Relaxed structures from a DFT study of Sn on As's site in In3AlAs4 (P-43m)

They can include metastable forms and reference structures, such as a clean host or a free molecule. Learned potentials proposed many of the starting structures, and made any amorphous part.

A periodic cell (Al6As23In18Sn, charge -1), relaxed in r2SCAN+rVV10:
48
Lattice="-5.9727 -5.9727 5.9727 -5.9727 5.9727 5.9727 -5.9727 0 -11.9455" pbc="T T T"
As -7.405 1.455 -7.408
In -8.931 -2.932 -5.985
Al -5.961 0.019 -6.001
In -8.956 2.981 -5.964
Sn -10.532 -4.56 -4.569
As -7.369 -1.385 -4.552
As -10.518 1.429 -4.552
As -4.532 1.434 -4.573
As -13.392 -1.386 -4.52
In -5.996 -2.975 -2.984
In -11.929 -2.927 -2.959
In -14.929 0.037 -2.952
In -8.966 -0.002 -2.996
In -3.002 -0.006 -3.026
In -11.924 2.989 -2.994
In -5.952 2.97 -2.991
As -10.516 -1.377 -1.388
As -4.539 -1.435 -1.441
As -7.403 1.425 -1.438
As -13.344 1.458 -1.426
As -10.496 4.517 -1.406
In -8.95 -2.973 -0.015
Al -11.957 0.018 0.033
Al -5.974 -0.01 -0.021
In -8.976 2.947 0.015
As -7.397 -1.422 1.431
As -4.531 1.423 1.373
As -7.408 4.511 1.423
As -13.356 -1.453 1.451
As -10.528 1.425 1.471
In -2.965 0.04 2.947
In -5.959 2.943 2.948
In -5.963 -2.959 3.011
In -14.899 -0.005 3.024
In -8.959 -0.009 2.995
As -7.433 -4.554 4.495
As -4.514 -1.371 4.511
As -7.406 1.431 4.535
As -4.542 4.489 4.494
As -10.51 -1.438 4.552
As -13.342 1.422 4.579
Al -6.052 5.874 5.883
In -8.922 -2.973 5.975
Al -11.938 -0.014 5.999
Al -5.976 0 5.966
In -8.998 2.946 5.977
As -10.542 1.42 7.436
As -7.441 4.492 7.387

A periodic cell (Al6As23In18Sn, charge +1), relaxed in r2SCAN+rVV10:
48
Lattice="-5.9727 -5.9727 5.9727 -5.9727 5.9727 5.9727 -5.9727 0 -11.9455" pbc="T T T"
As -10.494 -1.507 -7.304
As -7.52 1.447 -7.342
In -8.75 -3.038 -5.953
Al -6.01 0.079 -5.984
In -9.076 3.022 -5.969
Al -11.965 -0.036 -5.944
Sn -10.666 -4.558 -4.648
As -4.579 1.493 -4.572
As -13.36 -1.48 -4.499
As -7.351 -1.381 -4.533
As -10.54 1.417 -4.546
In -11.942 3.036 -3.077
In -5.925 -2.933 -2.99
In -14.93 -0.005 -2.985
In -8.969 0.013 -3.004
In -3.052 0.024 -3.049
In -11.969 -2.998 -2.815
As -13.288 1.431 -1.516
As -7.425 1.462 -1.465
As -10.57 4.665 -1.521
As -10.488 -1.392 -1.397
As -4.529 -1.398 -1.427
In -8.981 3.046 -0.067
In -8.948 -2.928 0.045
Al -5.993 0.02 -0.031
Al -11.906 0.055 -0.022
As -1.53 -1.453 1.407
As -13.4 -1.379 1.352
As -4.543 1.396 1.408
As -10.509 1.486 1.412
As -7.437 4.553 1.409
As -7.378 -1.391 1.454
In -6.02 2.923 2.912
In -5.964 -2.967 3.003
In -11.973 -2.93 2.98
In -8.97 0.032 2.972
In -3.031 -0.022 3.009
In -14.691 0.023 3.135
As -4.604 4.502 4.44
As -7.481 -4.518 4.461
As -10.513 -1.411 4.542
As -7.402 1.407 4.552
As -13.275 1.536 4.638
Al -6.163 5.835 5.787
In -8.967 -2.985 5.979
Al -11.92 -0.011 6.013
In -9.007 2.937 5.954
As -10.52 1.427 7.437

A periodic cell (Al6As23In18Sn, charge +1, atomic moments summing to 1.1 μB), relaxed in r2SCAN+rVV10:
48
Lattice="-5.9727 -5.9727 5.9727 -5.9727 5.9727 5.9727 -5.9727 0 -11.9455" pbc="T T T"
As -7.419 1.422 -7.418
In -8.818 -2.862 -5.995
Al -5.953 0.045 -5.991
In -8.985 2.99 -5.977
Sn -10.586 -4.616 -4.619
As -4.548 1.466 -4.564
As -7.33 -1.363 -4.512
As -10.512 1.424 -4.546
In -14.937 0 -2.96
In -8.946 0.031 -2.989
In -3.03 -0.01 -3.04
In -11.939 2.993 -3.018
In -11.993 -2.84 -2.855
As -10.463 -1.37 -1.375
As -4.535 -1.423 -1.433
As -13.351 1.431 -1.428
As -7.392 1.442 -1.434
As -10.53 4.553 -1.439
In -8.929 -2.974 0.027
Al -11.929 0.034 0.028
Al -5.976 -0.011 -0.018
In -8.952 2.982 -0.01
As -13.365 -1.43 1.408
As -7.377 -1.423 1.444
As -10.498 1.444 1.446
As -4.544 1.408 1.403
As -7.414 4.534 1.42
In -5.993 2.937 2.935
In -11.935 -2.975 2.998
In -5.969 -3.004 2.99
In -8.947 -0.008 2.989
In -2.995 -0.009 2.958
In -11.912 2.996 2.991
In -14.787 -0.026 3.109
As -7.464 -4.555 4.475
As -10.505 -1.426 4.548
As -7.404 1.421 4.538
As -4.566 4.486 4.485
As -4.552 -1.431 4.551
As -13.3 1.466 4.606
Al -6.147 5.819 5.827
In -9.01 2.928 5.95
In -8.963 -3.007 5.962
Al -11.925 -0.028 6.005
Al -5.973 0.013 5.972
As -7.409 -1.422 7.386
As -10.518 1.404 7.424
As -7.479 4.469 7.388

A periodic cell (Al6As23In18Sn, charge +3, atomic moments summing to 1.1 μB), relaxed in r2SCAN+rVV10:
48
Lattice="-5.9727 -5.9727 5.9727 -5.9727 5.9727 5.9727 -5.9727 0 -11.9455" pbc="T T T"
As -7.456 1.414 -7.381
As -10.546 -1.487 -7.35
In -8.729 -2.881 -6.042
Al -5.965 0.069 -5.967
In -9.019 2.977 -5.958
Al -11.944 0 -5.95
Sn -10.698 -4.582 -4.698
As -4.543 1.485 -4.56
As -7.328 -1.374 -4.503
As -10.503 1.399 -4.531
In -14.929 -0.006 -2.977
In -8.928 0.03 -2.972
In -3.044 -0.011 -3.04
In -11.921 2.977 -3.039
In -12.05 -2.853 -2.797
As -13.324 1.407 -1.462
As -10.568 4.611 -1.482
As -10.453 -1.388 -1.387
As -4.527 -1.405 -1.413
As -7.386 1.461 -1.435
In -8.926 -2.958 0.042
Al -11.895 0.049 0.007
Al -5.98 0.006 -0.004
In -8.945 3.023 -0.033
As -13.366 -1.412 1.357
As -7.372 -1.413 1.449
As -4.542 1.401 1.429
As -10.488 1.47 1.428
As -7.407 4.563 1.42
In -6.02 2.929 2.92
In -11.939 -2.954 2.998
In -5.968 -3.008 2.971
In -8.944 0.013 2.974
In -3.018 -0.023 3.002
In -11.877 3.013 2.99
In -14.67 -0.103 3.174
As -7.447 -4.53 4.506
As -10.501 -1.409 4.539
As -4.553 4.486 4.482
As -7.385 1.418 4.554
As -13.287 1.502 4.611
Al -6.245 5.693 5.736
In -9.008 2.917 5.933
In -8.997 -3.003 5.973
Al -11.904 -0.018 6.003
As -7.408 -1.45 7.384
As -10.507 1.41 7.425
As -7.489 4.473 7.425

A periodic cell (Al6As23In18Sn, atomic moments summing to 0.6 μB), relaxed in r2SCAN+rVV10:
48
Lattice="-5.9727 -5.9727 5.9727 -5.9727 5.9727 5.9727 -5.9727 0 -11.9455" pbc="T T T"
As -10.496 -1.441 -7.365
As -7.482 1.458 -7.369
In -8.835 -2.987 -5.974
Al -5.997 0.056 -5.997
In -9.032 3.015 -5.96
Sn -10.602 -4.571 -4.597
As -4.565 1.471 -4.578
As -13.378 -1.435 -4.512
As -7.365 -1.38 -4.542
As -10.539 1.429 -4.545
In -5.957 -2.949 -2.99
In -14.932 0.015 -2.977
In -8.972 0.011 -3.002
In -3.037 0.015 -3.044
In -11.941 3.029 -3.038
In -11.963 -2.966 -2.88
As -13.318 1.443 -1.48
As -7.419 1.451 -1.455
As -10.537 4.599 -1.462
As -10.502 -1.386 -1.397
As -4.536 -1.411 -1.435
In -8.947 -2.948 0.017
Al -11.931 0.038 -0.001
Al -5.989 0.012 -0.032
In -8.982 3.007 -0.031
As -1.506 -1.453 1.407
As -13.383 -1.407 1.398
As -7.389 -1.4 1.439
As -4.547 1.415 1.392
As -10.518 1.46 1.434
As -7.428 4.538 1.416
In -5.994 2.943 2.932
In -11.957 -2.96 2.973
In -5.968 -2.96 3.003
In -8.967 0.016 2.98
In -3.011 0.013 2.982
In -14.801 0.04 3.069
As -7.473 -4.525 4.469
As -10.519 -1.42 4.541
As -7.408 1.424 4.542
As -4.581 4.509 4.467
As -13.307 1.488 4.606
Al -6.119 5.871 5.823
In -8.957 -2.973 5.975
Al -11.934 -0.01 6.002
Al -5.991 -0.014 5.984
In -9.006 2.946 5.966
As -10.535 1.427 7.432

A periodic cell (Al6As23In18Sn, charge +2, atomic moments summing to 0.6 μB), relaxed in r2SCAN+rVV10:
48
Lattice="-5.9727 -5.9727 5.9727 -5.9727 5.9727 5.9727 -5.9727 0 -11.9455" pbc="T T T"
As -10.513 -1.507 -7.319
As -7.526 1.429 -7.334
In -8.726 -3.006 -5.991
Al -5.99 0.077 -5.974
Al -11.951 -0.022 -5.947
In -9.065 3.014 -5.946
Sn -10.671 -4.525 -4.658
As -4.559 1.491 -4.567
As -7.338 -1.386 -4.533
As -10.524 1.409 -4.535
In -11.919 3.019 -3.061
In -5.912 -2.933 -2.99
In -8.95 0.002 -2.998
In -3.048 0.005 -3.044
In -12.102 -2.94 -2.816
As -13.285 1.421 -1.513
As -7.414 1.459 -1.458
As -10.56 4.654 -1.507
As -10.485 -1.425 -1.427
As -4.527 -1.397 -1.418
In -8.962 3.035 -0.051
In -8.941 -2.945 0.033
Al -11.895 0.041 -0.032
Al -5.984 0.03 -0.017
As -13.37 -1.401 1.346
As -1.535 -1.475 1.443
As -7.383 -1.391 1.437
As -4.546 1.417 1.427
As -10.508 1.477 1.406
As -7.417 4.565 1.413
In -6.02 2.946 2.933
In -5.967 -2.968 2.978
In -11.956 -2.946 2.986
In -8.959 0.033 2.963
In -3.043 -0.02 3.014
In -14.663 -0.042 3.134
As -7.476 -4.496 4.475
As -10.518 -1.395 4.529
As -4.595 4.543 4.503
As -7.391 1.415 4.555
As -13.283 1.526 4.611
Al -6.259 5.794 5.78
In -9.002 2.932 5.944
In -9.002 -2.973 5.967
Al -11.917 0 5.998
As -7.43 -1.442 7.408
As -10.522 1.429 7.424
In -8.969 0.014 8.966

A periodic cell (Al6As23In18Sn, charge +2, atomic moments summing to 1.7 μB), relaxed in r2SCAN+rVV10:
48
Lattice="-5.9727 -5.9727 5.9727 -5.9727 5.9727 5.9727 -5.9727 0 -11.9455" pbc="T T T"
As -7.442 1.429 -7.402
In -8.809 -2.836 -6.082
Al -5.965 0.051 -5.981
In -8.994 2.993 -5.954
Sn -10.586 -4.588 -4.611
As -4.554 1.478 -4.571
As -7.359 -1.375 -4.519
As -10.518 1.424 -4.541
In -5.943 -2.966 -2.985
In -8.95 0.033 -2.988
In -3.049 -0.008 -3.048
In -11.926 2.997 -3.017
In -12.061 -2.827 -2.845
As -13.354 1.429 -1.452
As -10.478 -1.376 -1.394
As -4.546 -1.405 -1.427
As -7.398 1.453 -1.441
As -10.545 4.555 -1.425
In -8.938 -2.963 0.014
Al -11.929 0.045 0.019
Al -5.99 0.011 -0.013
In -8.949 2.991 -0.006
As -1.495 -1.463 1.443
As -13.362 -1.424 1.397
As -7.396 -1.406 1.431
As -4.561 1.43 1.413
As -10.505 1.457 1.44
As -7.412 4.559 1.423
In -6.014 2.958 2.944
In -11.94 -2.968 2.994
In -5.983 -2.985 2.963
In -8.958 0.009 2.982
In -3.018 0.018 2.972
In -14.787 -0.075 3.118
As -7.47 -4.518 4.481
As -10.516 -1.408 4.538
As -4.585 -1.418 4.537
As -7.409 1.441 4.547
As -4.551 4.516 4.503
As -13.324 1.474 4.585
Al -6.21 5.789 5.763
In -9.009 2.954 5.945
In -8.997 -2.989 5.964
Al -11.93 -0.009 5.99
Al -5.984 0.026 5.976
As -7.431 -1.412 7.372
As -10.528 1.426 7.412
In -8.971 0.019 8.962

A periodic cell (Al12As47In36Sn, charge -1), relaxed in r2SCAN+rVV10:
96
Lattice="5.9727 11.9455 5.9727 5.9727 5.9727 -11.9455 -5.9727 11.9455 -5.9727" pbc="T T T"
In 0.01 14.952 -14.93
As 1.443 16.479 -13.348
Al -0.004 17.917 -11.954
In 2.984 20.909 -11.962
In 3.008 8.964 -11.936
In 2.982 14.917 -11.942
As 4.526 10.553 -10.501
As 1.42 13.369 -10.532
As -1.429 16.495 -10.523
As 4.545 16.485 -10.525
As 1.428 19.352 -10.525
As 4.543 22.467 -10.521
In 3.005 5.986 -8.957
In 0.003 8.959 -8.961
In 2.962 11.96 -8.964
In 0.009 14.93 -8.989
In 5.964 14.924 -8.962
In 2.991 17.923 -8.972
In 5.976 20.914 -8.96
In 2.989 23.897 -8.959
In 5.959 9.002 -8.918
In -2.983 11.958 -8.943
As 4.525 7.421 -7.37
As 1.424 10.522 -7.402
As 7.385 10.558 -7.362
As -1.397 13.393 -7.422
As 4.533 13.373 -7.4
As 1.433 16.487 -7.422
As 7.394 16.48 -7.407
As 4.55 19.348 -7.407
As 1.427 22.466 -7.404
As 7.409 22.46 -7.4
As 4.548 25.326 -7.406
In 2.986 2.986 -5.971
In -2.982 8.98 -5.964
In 2.958 8.957 -5.965
Al -0.007 11.944 -5.978
In 2.98 14.936 -5.975
In 8.922 14.892 -5.971
In -2.945 14.974 -5.989
Al 0.026 17.929 -5.994
Al 5.978 17.916 -5.976
In 3.005 20.922 -5.979
Al 5.973 23.888 -5.982
Al 5.953 11.957 -5.948
As 1.413 7.396 -4.553
Sn -4.576 13.356 -4.576
As 10.468 16.442 -4.557
As -1.389 16.531 -4.562
As 1.456 19.341 -4.578
As -1.401 10.507 -4.531
As 4.524 10.515 -4.542
As 1.42 13.379 -4.545
As 7.369 13.369 -4.517
As 4.543 16.494 -4.547
As 7.406 19.347 -4.547
As 4.55 22.475 -4.541
In 0.01 2.991 -2.968
In -2.987 5.98 -2.988
In 2.981 5.988 -3.013
In 0.004 8.945 -2.992
In 5.971 8.964 -2.994
In -2.955 11.945 -2.956
In 2.975 11.95 -2.983
In -0.017 14.937 -2.991
In 5.968 14.95 -2.969
In -2.992 17.901 -2.993
In 2.988 17.924 -2.985
In 0.003 20.866 -3.026
As 1.418 22.414 -1.479
As 1.445 4.58 -1.448
As -1.428 7.404 -1.429
As 4.546 7.4 -1.441
As 1.423 10.513 -1.429
As -1.399 13.37 -1.399
As 4.539 13.376 -1.424
As 1.425 16.494 -1.432
As 7.407 16.502 -1.425
As -1.437 19.341 -1.439
As 4.54 19.353 -1.426
Al -0.005 5.967 -0.006
In 2.984 8.951 -0.009
Al 0.01 11.946 0.009
Al 5.971 11.944 0.004
In 2.986 14.941 0.001
Al -0.002 17.925 -0.003
Al 5.965 17.916 -0.002
As 1.425 7.396 1.425
As 4.54 10.508 1.42
As 1.421 13.383 1.42
As 7.399 13.374 1.432
As 4.547 16.488 1.434
As 1.427 19.355 1.426
In 2.96 11.943 2.958
As 4.501 13.362 4.5
Al 5.887 11.852 5.886

A periodic cell (Al12As47In36Sn, charge +1, atomic moments summing to 1.2 μB), relaxed in r2SCAN+rVV10:
96
Lattice="5.9727 11.9455 5.9727 5.9727 5.9727 -11.9455 -5.9727 11.9455 -5.9727" pbc="T T T"
Sn 1.377 19.318 -16.536
In 2.99 11.957 -14.919
In 0.002 14.947 -14.936
In 3.1 17.925 -14.807
As 4.553 13.377 -13.358
As 1.428 16.498 -13.359
As 4.549 25.333 -13.359
As 4.608 19.396 -13.304
In 2.976 8.956 -11.934
Al 0.002 11.96 -11.936
Al 5.989 11.962 -11.925
In 3.007 14.943 -11.929
Al 0.016 17.932 -11.921
Al 6.001 17.92 -11.911
In 3.002 20.926 -11.897
Al 5.978 23.904 -11.931
As 4.544 10.525 -10.516
As 1.437 13.384 -10.513
As 7.41 13.389 -10.501
As -1.422 16.497 -10.508
As 4.553 16.503 -10.501
As 1.437 19.359 -10.495
As 7.398 19.376 -10.511
As 4.56 22.489 -10.486
As 7.406 25.33 -10.502
In -2.998 11.955 -8.956
In 0.018 14.95 -8.953
In 8.926 17.914 -8.985
In -0.002 8.972 -8.946
In 2.986 11.964 -8.936
In 8.968 11.971 -8.944
In 5.97 14.935 -8.942
In 3.002 17.936 -8.943
In 0.013 20.92 -8.938
In 5.979 20.921 -8.935
In 2.995 23.911 -8.936
In 5.944 9.092 -8.817
As 4.542 7.396 -7.385
As 1.433 10.523 -7.388
As -1.419 13.373 -7.395
As 4.548 13.38 -7.381
As 1.447 16.493 -7.395
As 7.399 16.495 -7.394
As 4.554 19.362 -7.384
As 10.466 19.354 -7.442
As 1.439 22.477 -7.383
As 7.409 22.481 -7.381
As 4.555 25.344 -7.388
As 7.436 10.586 -7.321
Al 11.809 17.802 -6.097
In 2.99 2.998 -5.965
Al -0.001 5.987 -5.96
In -3.001 8.974 -5.961
Al 0.018 11.959 -5.952
In 2.999 14.948 -5.953
In 8.918 14.901 -5.968
In -2.856 15.062 -5.99
Al 0.05 17.948 -5.978
Al 5.975 17.922 -5.964
In 3.008 20.931 -5.963
In 2.986 8.975 -5.947
Al 5.959 11.976 -5.917
As 1.467 19.357 -4.55
As 1.426 7.408 -4.526
As -1.423 10.529 -4.537
As 4.544 10.519 -4.519
As 1.442 13.386 -4.529
As 7.385 13.383 -4.497
As 4.553 16.506 -4.526
As 10.46 16.452 -4.541
As -1.355 16.558 -4.503
As 7.392 19.357 -4.531
As 4.556 22.486 -4.527
In 0.005 2.983 -2.983
In 3.006 5.991 -2.979
In 0.008 8.97 -2.96
In 2.996 11.963 -2.965
In 0.044 14.956 -2.962
In 5.973 14.958 -2.958
In 3.002 17.939 -2.969
In 8.95 17.926 -2.988
In -0.005 20.874 -3.019
As 1.421 22.424 -1.475
As 1.426 4.554 -1.423
As 4.559 7.407 -1.416
As 1.438 10.529 -1.415
As 4.552 13.389 -1.41
As 1.454 16.517 -1.401
As 7.406 16.511 -1.406
As 4.548 19.372 -1.407
In 2.997 8.963 0.004
Al 5.973 11.95 0.01
In 3.003 14.948 0.018
As 4.543 10.522 1.433
As 7.404 13.384 1.43
As 4.556 16.508 1.449

A periodic cell (Al12As47In36Sn, atomic moments summing to 0.6 μB), relaxed in r2SCAN+rVV10:
96
Lattice="5.9727 11.9455 5.9727 5.9727 5.9727 -11.9455 -5.9727 11.9455 -5.9727" pbc="T T T"
Sn 1.398 19.273 -16.507
In 0.018 14.938 -14.932
In 2.996 23.886 -14.918
As 1.461 16.477 -13.365
Al 0.027 17.91 -11.951
In 3.001 8.946 -11.941
Al 0.009 11.937 -11.947
Al 5.978 11.942 -11.937
In -2.974 14.924 -11.946
In 2.993 14.913 -11.933
In 3.005 20.895 -11.938
As 4.522 10.545 -10.514
As 1.427 13.359 -10.509
As -1.409 16.478 -10.521
As 4.558 16.472 -10.515
As 1.444 19.337 -10.512
As 4.557 22.461 -10.512
In 3.005 5.974 -8.967
In 0.011 8.95 -8.955
In 0.003 14.918 -8.956
In 5.978 14.914 -8.953
In 3.005 17.907 -8.961
In 0.017 20.896 -8.955
In 5.984 20.903 -8.954
In 3 23.889 -8.953
In 5.982 9.064 -8.925
In 2.977 11.954 -8.942
As 4.574 7.401 -7.412
As 1.441 10.501 -7.393
As -1.425 13.351 -7.384
As 4.551 13.363 -7.389
As 1.444 16.468 -7.408
As 7.405 16.472 -7.402
As 4.558 19.338 -7.401
As 1.442 22.456 -7.397
As 7.415 22.456 -7.395
As 4.56 25.318 -7.401
As 7.418 10.553 -7.345
Al 0.012 5.961 -5.969
In 3.002 8.941 -5.972
In -2.977 8.959 -5.965
Al 0.02 11.924 -5.955
In 3 14.925 -5.963
In 8.929 14.883 -5.971
In -2.893 15.025 -5.968
Al 0.048 17.921 -5.986
Al 5.985 17.905 -5.974
In 3.015 20.91 -5.975
Al 5.967 11.948 -5.936
As 10.476 16.431 -4.551
As 1.472 19.33 -4.566
As 1.454 7.377 -4.548
As -1.375 10.47 -4.535
As 4.545 10.499 -4.533
As 1.444 13.365 -4.535
As 7.384 13.361 -4.512
As -1.357 16.53 -4.515
As 4.558 16.485 -4.54
As 7.408 19.339 -4.545
As 4.561 22.464 -4.535
In 0.01 2.967 -2.979
In -2.977 5.97 -2.983
In 3.012 5.962 -2.992
In 0.035 8.923 -2.978
In 2.995 11.935 -2.973
In 0.028 14.919 -2.965
In 5.98 14.94 -2.966
In 3.007 17.916 -2.978
In 0.007 20.851 -3.027
In 2.982 23.881 -2.984
In -2.88 11.923 -2.949
As 1.428 22.397 -1.48
As 1.436 4.544 -1.427
As -1.417 7.392 -1.423
As 4.563 7.386 -1.426
As 1.44 10.499 -1.419
As -1.375 13.368 -1.383
As 4.553 13.368 -1.42
As 1.45 16.491 -1.418
As 7.422 16.494 -1.423
As -1.418 19.338 -1.425
As 4.559 19.344 -1.418
In 3.001 8.942 0.001
Al 0.027 11.929 0.02
Al 5.98 11.932 0.003
In 3.003 14.93 0.01
Al 0.012 17.914 0.005
As 1.441 7.387 1.434
As 4.553 10.501 1.425
As 1.431 13.377 1.425
As 7.41 13.366 1.426
As 4.562 16.485 1.439
As 1.439 19.343 1.433
In 2.963 11.928 2.956
As 4.502 13.354 4.497
Al 5.873 11.823 5.858

A periodic cell (Al6As23In18Sn, charge +2, net moment 3 μB), relaxed in HSE06:
48
Lattice="-5.9727 -5.9727 5.9727 -5.9727 5.9727 5.9727 -5.9727 0 -11.9455" pbc="T T T"
As -7.44 1.425 -7.407
In -8.796 -2.812 -6.103
Al -5.961 0.054 -5.977
In -8.991 2.988 -5.955
Sn -10.584 -4.588 -4.61
As -4.548 1.477 -4.562
As -7.359 -1.373 -4.515
As -10.515 1.426 -4.54
In -5.944 -2.968 -2.986
In -8.951 0.036 -2.987
In -3.042 -0.01 -3.041
In -11.928 2.991 -3.017
In -12.079 -2.806 -2.829
As -13.361 1.426 -1.452
As -10.474 -1.374 -1.39
As -4.545 -1.41 -1.431
As -7.402 1.453 -1.441
As -10.55 4.549 -1.425
In -8.94 -2.965 0.019
Al -11.929 0.049 0.023
Al -5.99 0.009 -0.015
In -8.95 2.989 -0.004
As -1.494 -1.463 1.45
As -13.362 -1.429 1.395
As -7.4 -1.407 1.432
As -4.564 1.433 1.413
As -10.502 1.458 1.445
As -7.414 4.556 1.425
In -6.013 2.961 2.946
In -11.939 -2.971 2.996
In -5.984 -2.985 2.957
In -8.958 0.007 2.984
In -3.022 0.021 2.967
In -14.772 -0.102 3.138
As -7.467 -4.511 4.484
As -10.517 -1.41 4.536
As -4.589 -1.417 4.531
As -7.411 1.441 4.541
As -4.54 4.515 4.501
As -13.328 1.477 4.584
Al -6.222 5.77 5.746
In -9.004 2.958 5.942
In -9.002 -2.988 5.964
Al -11.931 -0.008 5.99
Al -5.984 0.031 5.976
As -7.433 -1.414 7.367
As -10.526 1.432 7.408
In -8.975 0.022 8.953

A periodic cell (Al6As23In18Sn, charge +1, net moment 2 μB), relaxed in HSE06:
48
Lattice="-5.9727 -5.9727 5.9727 -5.9727 5.9727 5.9727 -5.9727 0 -11.9455" pbc="T T T"
As -7.417 1.421 -7.425
In -8.809 -2.851 -6.003
Al -5.949 0.047 -5.991
In -8.986 2.986 -5.981
Sn -10.586 -4.615 -4.618
As -4.545 1.465 -4.56
As -7.33 -1.362 -4.509
As -10.511 1.427 -4.544
In -14.941 -0.002 -2.967
In -8.946 0.031 -2.99
In -3.028 -0.011 -3.037
In -11.943 2.988 -3.018
In -11.999 -2.826 -2.841
As -10.46 -1.365 -1.37
As -4.532 -1.43 -1.435
As -13.361 1.427 -1.429
As -7.394 1.443 -1.437
As -10.532 4.552 -1.447
In -8.93 -2.976 0.027
Al -11.929 0.04 0.033
Al -5.975 -0.012 -0.02
In -8.954 2.983 -0.012
As -13.371 -1.432 1.406
As -7.38 -1.425 1.442
As -10.492 1.446 1.449
As -4.545 1.409 1.405
As -7.417 4.53 1.423
In -5.99 2.94 2.938
In -11.935 -2.976 2.996
In -5.971 -3.005 2.987
In -8.946 -0.011 2.989
In -2.999 -0.01 2.956
In -11.912 2.994 2.99
In -14.778 -0.031 3.117
As -7.466 -4.55 4.474
As -10.504 -1.428 4.545
As -7.404 1.422 4.536
As -4.563 4.487 4.485
As -4.553 -1.436 4.551
As -13.3 1.469 4.606
Al -6.148 5.822 5.826
In -8.967 -3.009 5.961
Al -11.925 -0.029 6.006
Al -5.972 0.013 5.973
In -9.005 2.93 5.952
As -7.409 -1.429 7.385
As -10.518 1.408 7.423
As -7.477 4.471 7.393

A periodic cell (Al6As23In18Sn, charge -1), relaxed in HSE06:
48
Lattice="-5.9727 -5.9727 5.9727 -5.9727 5.9727 5.9727 -5.9727 0 -11.9455" pbc="T T T"
As -7.415 1.455 -7.399
In -8.922 -2.926 -5.996
Al -5.962 0.02 -5.996
In -8.958 2.985 -5.96
Sn -10.535 -4.565 -4.57
As -4.527 1.438 -4.57
As -7.369 -1.387 -4.548
As -10.513 1.432 -4.545
In -5.993 -2.976 -2.982
In -11.947 -2.921 -2.95
In -14.932 0.027 -2.956
In -8.963 -0.005 -2.994
In -3.003 -0.008 -3.026
In -11.926 2.993 -2.997
In -5.947 2.968 -2.99
As -10.514 -1.382 -1.389
As -4.539 -1.436 -1.441
As -7.402 1.428 -1.438
As -13.344 1.456 -1.439
As -10.499 4.513 -1.402
In -8.946 -2.973 -0.013
Al -11.954 0.02 0.03
Al -5.97 -0.005 -0.019
In -8.973 2.95 0.014
As -7.397 -1.421 1.431
As -4.526 1.424 1.384
As -7.408 4.512 1.426
As -13.349 -1.457 1.451
As -10.524 1.429 1.47
In -5.959 2.945 2.948
In -5.965 -2.963 3.004
In -14.89 -0.022 3.033
In -8.961 -0.011 2.995
In -2.963 0.03 2.954
As -7.439 -4.55 4.49
As -4.522 -1.376 4.508
As -7.41 1.433 4.53
As -4.545 4.488 4.494
As -10.511 -1.437 4.552
As -13.341 1.425 4.579
Al -6.053 5.879 5.881
In -8.928 -2.974 5.972
Al -11.938 -0.011 6
Al -5.975 0.007 5.965
In -8.997 2.946 5.973
As -7.424 -1.384 7.416
As -10.535 1.423 7.433
As -7.444 4.491 7.384

A periodic cell (Al6As23In18Sn, net moment 1 μB), relaxed in HSE06:
48
Lattice="-5.9727 -5.9727 5.9727 -5.9727 5.9727 5.9727 -5.9727 0 -11.9455" pbc="T T T"
As -10.494 -1.448 -7.367
As -7.465 1.447 -7.367
In -8.817 -2.98 -5.974
Al -11.953 -0.019 -5.957
Al -5.978 0.048 -5.993
In -9.013 2.997 -5.959
Sn -10.595 -4.569 -4.581
As -4.541 1.452 -4.57
As -13.388 -1.422 -4.511
As -7.346 -1.386 -4.538
As -10.525 1.421 -4.54
In -5.948 -2.957 -2.98
In -14.939 0.011 -2.967
In -8.959 -0.003 -2.998
In -3.015 -0.004 -3.034
In -11.934 3.008 -3.029
In -11.975 -2.947 -2.88
As -13.313 1.433 -1.469
As -10.526 4.582 -1.457
As -10.496 -1.39 -1.392
As -4.528 -1.419 -1.427
As -7.405 1.436 -1.447
In -8.942 -2.963 0.011
Al -11.918 0.031 0.008
Al -5.975 0.002 -0.016
In -8.966 2.994 -0.026
As -13.35 -1.437 1.401
As -7.384 -1.415 1.44
As -4.532 1.405 1.404
As -10.51 1.456 1.441
As -7.41 4.529 1.415
In -5.982 2.934 2.939
In -11.932 -2.984 2.986
In -5.966 -2.974 3.006
In -8.958 0.004 2.983
In -2.99 -0.007 2.987
In -14.776 -0.008 3.061
As -7.456 -4.544 4.483
As -10.507 -1.428 4.548
As -7.398 1.413 4.542
As -4.573 4.493 4.481
As -13.307 1.469 4.598
Al -6.099 5.858 5.847
In -8.945 -2.986 5.981
Al -11.925 -0.014 6.001
In -8.995 2.933 5.964
As -10.53 1.423 7.431
As -7.468 4.495 7.383

A periodic cell (Al6As23In18Sn, charge +3, net moment 2 μB), relaxed in HSE06:
48
Lattice="-5.9727 -5.9727 5.9727 -5.9727 5.9727 5.9727 -5.9727 0 -11.9455" pbc="T T T"
As -7.443 1.396 -7.371
In -8.657 -2.789 -6.138
Al -11.945 0.01 -5.958
Al -5.929 0.064 -5.944
In -9.001 2.954 -5.939
Sn -10.948 -4.211 -4.995
As -7.315 -1.368 -4.489
As -10.497 1.384 -4.532
As -4.517 1.474 -4.535
In -8.935 0.017 -2.971
In -3.023 -0.039 -3.026
In -11.9 2.956 -3.036
In -12.117 -2.782 -2.719
As -13.315 1.396 -1.466
As -10.454 -1.375 -1.361
As -4.523 -1.423 -1.409
As -7.397 1.451 -1.436
As -10.564 4.556 -1.442
In -8.932 -2.971 0.046
Al -5.988 -0.008 -0.02
Al -11.89 0.06 0.047
In -8.946 2.989 0.003
As -13.371 -1.427 1.372
As -7.384 -1.419 1.441
As -4.565 1.393 1.424
As -7.395 4.543 1.433
As -10.467 1.448 1.464
In -5.96 -3.007 2.93
In -6.001 2.932 2.947
In -11.937 -2.981 2.991
In -8.933 -0.014 3.008
In -3.009 0.007 2.972
In -11.871 2.996 2.99
In -14.612 -0.25 3.289
As -7.418 -4.508 4.526
As -10.511 -1.43 4.537
As -4.52 4.474 4.49
As -4.579 -1.47 4.56
As -7.391 1.419 4.555
As -13.297 1.502 4.606
Al -6.268 5.635 5.685
In -9.027 -3.013 5.981
Al -11.914 -0.025 5.997
In -8.986 2.936 5.953
As -7.42 -1.452 7.371
As -10.502 1.405 7.405
As -7.459 4.479 7.442
In -8.972 0.012 8.964
